Relaxed surfaces of CdSnInGaP4 (P222)

Miller indices refer to the conventional cell with roughly a = 5.7 Å, b = 5.8 Å, c = 5.7 Å. A slab's termination, or an adsorbate's site, needn't be the most stable one. Unless it was free, the lattice is the bulk crystal's, which may come from another functional.

A (110) slab (3 Cd, 3 Ga, 3 In, 12 P and 3 Sn atoms), relaxed in r2SCAN+rVV10 with the first 8 atoms held:
24
Lattice="5.7306 0 0 0 8.1642 0 0 0 24.6815" pbc="T T F"
In 2.865 1.993 11.276
P 4.246 4.128 11.271
Ga 2.865 6.075 11.276
P 4.246 8.023 11.281
P 1.485 6.126 13.223
Cd 0 0 13.317
Sn 0 4.082 13.317
P 1.485 2.038 13.411
P 4.266 3.822 6.832
P 4.46 8.154 7.053
In 3.234 5.968 7.577
Ga 3.242 1.934 7.658
Cd 5.591 3.989 9.052
P 1.445 1.984 9.16
Sn 0.029 8.064 9.227
P 1.447 5.988 9.353
P 4.185 0.131 15.338
Ga 2.844 2.111 15.384
P 4.25 4.025 15.386
In 2.816 6.132 15.43
Sn 0.378 0.096 16.906
Cd 0.387 4.091 17.058
P 1.764 2.039 17.493
P 1.533 6.238 17.655

A (010) slab (6 Cd, 6 Ga, 6 In, 24 P and 6 Sn atoms), relaxed in r2SCAN+rVV10:
48
Lattice="5.7306 0 0 0 11.4102 0 0 0 31.9" pbc="T T F"
In 3.202 7.187 7.1
Cd 5.687 11.404 8.134
P 1.718 1.61 8.509
P 3.947 9.782 8.63
P 4.908 5.099 8.709
P 0.9 6.568 8.863
Ga 2.807 0.058 10.002
Sn 0.164 3 10.008
Ga 2.922 5.753 10.231
Sn 5.577 8.53 10.175
P 4.299 1.45 11.339
P 1.429 10.086 11.435
P 1.619 4.323 11.585
P 4.125 7.16 11.686
Cd 5.704 0.085 12.958
Cd 0.032 5.724 12.978
In 2.98 2.798 13.051
In 2.752 8.703 13.107
P 1.5 1.37 14.541
P 4.29 4.377 14.547
P 1.436 7.118 14.566
P 4.23 10.159 14.553
Sn 0.056 2.905 15.947
Ga 2.876 5.756 15.912
Ga 2.855 0.051 15.988
Sn 5.675 8.61 15.953
P 4.295 1.413 17.334
P 1.5 4.454 17.347
P 4.23 7.075 17.359
P 1.44 10.082 17.353
In 2.979 2.998 18.793
In 2.751 8.503 18.849
Cd 5.698 0.019 18.922
Cd 0.026 5.79 18.942
P 1.605 1.455 20.214
P 4.111 10.028 20.315
P 4.302 4.381 20.465
P 1.432 7.155 20.561
Ga 2.809 0.048 21.669
Sn 0.153 2.825 21.725
Ga 2.924 5.763 21.898
Sn 5.567 8.705 21.892
P 4.83 0.863 23.037
P 0.823 10.805 23.191
P 1.784 4.077 23.27
P 4.013 7.315 23.391
Cd 0.044 5.699 23.766
In 2.529 1.482 24.8

A (011) slab (3 Cd, 3 Ga, 3 In, 12 P and 3 Sn atoms), relaxed in r2SCAN+rVV10 with the first 8 atoms held:
24
Lattice="5.7051 0 0 0 8.182 0 0 0 24.6945" pbc="T T F"
P 4.348 4.061 11.28
In 2.853 2.007 11.362
Sn 2.853 6.098 11.362
P 4.348 8.134 11.443
P 1.357 1.887 13.414
Cd 0 4.014 13.407
P 1.357 6.141 13.4
Ga 0 8.105 13.407
P 4.326 0.048 6.878
P 4.611 4.051 7.159
In 3.213 6.112 7.645
Sn 3.182 2.066 7.677
Cd 5.59 8.165 9.21
P 1.312 2.1 9.295
Ga 0 4.093 9.32
P 1.334 6.059 9.288
P 4.335 8.066 15.35
Sn 2.858 1.917 15.509
P 4.298 3.984 15.49
In 2.791 6.042 15.595
Ga 0.415 3.972 16.979
Cd 0.383 8.064 17.178
P 1.571 2.057 17.633
P 1.45 5.874 17.72

A (101) slab (3 Cd, 3 Ga, 3 In, 12 P and 3 Sn atoms), relaxed in r2SCAN+rVV10 with the first 8 atoms held:
24
Lattice="5.84 0 0 0 8.0863 0 0 0 24.5859" pbc="T T F"
Ga 2.92 2.031 11.246
P 4.317 3.967 11.233
Sn 2.92 6.074 11.246
P 4.317 0.095 11.258
P 1.523 2.01 13.181
Cd 0 0 13.267
In 0 4.043 13.267
P 1.523 6.077 13.353
P 4.351 4.177 6.837
P 4.448 8.043 6.957
Sn 3.269 2.082 7.625
Ga 3.291 6.101 7.657
Cd 5.716 4.069 9.086
P 1.498 6.049 9.131
In 5.829 0.018 9.187
P 1.477 2.084 9.332
Sn 2.899 2.031 15.348
P 4.312 4.129 15.31
P 4.276 7.989 15.265
Ga 2.872 6.042 15.371
In 0.39 8.017 16.843
Cd 0.364 4.068 16.946
P 1.782 6.058 17.424
P 1.654 1.989 17.496

A (110) slab (6 Cd, 6 Ga, 6 In, 24 P and 6 Sn atoms), relaxed in r2SCAN+rVV10:
48
Lattice="8.1642 0 0 0 11.4612 0 0 0 26.6334" pbc="T T F"
P 3.821 1.551 6.879
P 8.162 1.273 7.058
In 6.005 2.426 7.612
Ga 1.895 2.456 7.687
P 1.948 9.934 8.933
Cd 4.024 11.376 8.953
P 1.94 4.371 9.112
P 6.062 9.838 9.081
Sn 8.074 11.317 9.206
P 6.037 4.26 9.384
Cd 4.002 5.668 9.631
Sn 8.057 5.619 9.738
P 4.148 1.47 11.125
P 8.033 1.549 11.222
Ga 6.03 8.841 11.17
In 2.039 8.866 11.154
In 2.034 2.878 11.335
P 8.03 7.454 11.341
Ga 6.057 2.861 11.398
P 4.124 7.406 11.357
P 6.12 4.352 13.235
P 6.11 10.086 13.232
Sn 4.076 0.122 13.262
Cd 8.159 0.107 13.286
Cd 0.005 5.838 13.348
P 2.054 4.355 13.401
Sn 4.088 5.853 13.372
P 2.044 10.083 13.399
Ga 2.107 8.591 15.236
P 0.134 1.723 15.293
P 4.04 1.676 15.277
In 6.13 8.609 15.298
P 0.132 7.28 15.411
Ga 2.134 3.11 15.463
In 6.125 3.135 15.479
P 4.016 7.2 15.509
Sn 0.108 11.35 16.895
Cd 4.163 11.398 17.003
P 2.127 9.991 17.25
Sn 0.09 5.586 17.427
P 6.224 10.102 17.522
P 2.102 4.107 17.552
P 6.216 4.203 17.7
Cd 4.14 5.645 17.68
Ga 6.269 8.187 18.946
In 2.159 8.157 19.021
P 0.003 7.004 19.576
P 4.343 7.282 19.755

A (011) slab (6 Cd, 6 Ga, 6 In, 24 P and 6 Sn atoms), relaxed in r2SCAN+rVV10:
48
Lattice="8.182 0 0 0 11.4102 0 0 0 26.6655" pbc="T T F"
P 1.962 4.152 7.02
P 6.291 4.342 6.992
Cd 4.091 5.306 7.504
Ga 0.06 5.228 7.669
P 0.049 1.278 8.92
In 6.169 2.729 8.998
P 0.053 7.314 8.969
P 4.096 1.185 9.094
Sn 2.063 2.718 9.109
P 4.075 7.102 9.311
In 6.134 8.448 9.747
Sn 2.086 8.508 9.76
P 2.111 4.397 11.145
P 6.048 4.363 11.11
Ga 4.113 0.21 11.223
Cd 8.165 0.28 11.168
Cd 8.162 5.781 11.236
Ga 4.09 5.692 11.345
P 6.071 10.246 11.431
P 2.113 10.279 11.441
In 2.002 2.951 13.211
Sn 6.123 2.986 13.221
P 4.064 7.154 13.24
P 4.084 1.475 13.283
P 8.132 1.449 13.426
P 8.111 7.18 13.383
Sn 6.073 8.691 13.445
In 2.012 8.656 13.455
P 6.125 4.541 15.234
P 1.9 4.574 15.225
Ga 8.106 11.397 15.321
Cd 4.033 0.076 15.43
Ga 8.082 5.915 15.443
Cd 4.031 5.985 15.497
P 1.903 10.102 15.521
P 6.148 10.069 15.556
In 6.062 2.742 16.919
Sn 1.928 2.803 16.906
P 8.121 1.397 17.355
P 8.1 6.89 17.571
Sn 1.951 8.423 17.556
P 3.961 1.609 17.697
P 3.964 6.983 17.745
In 6.027 8.435 17.667
Ga 3.954 10.933 18.997
Cd 8.105 11.011 19.161
P 2.052 9.857 19.646
P 5.905 10.047 19.674
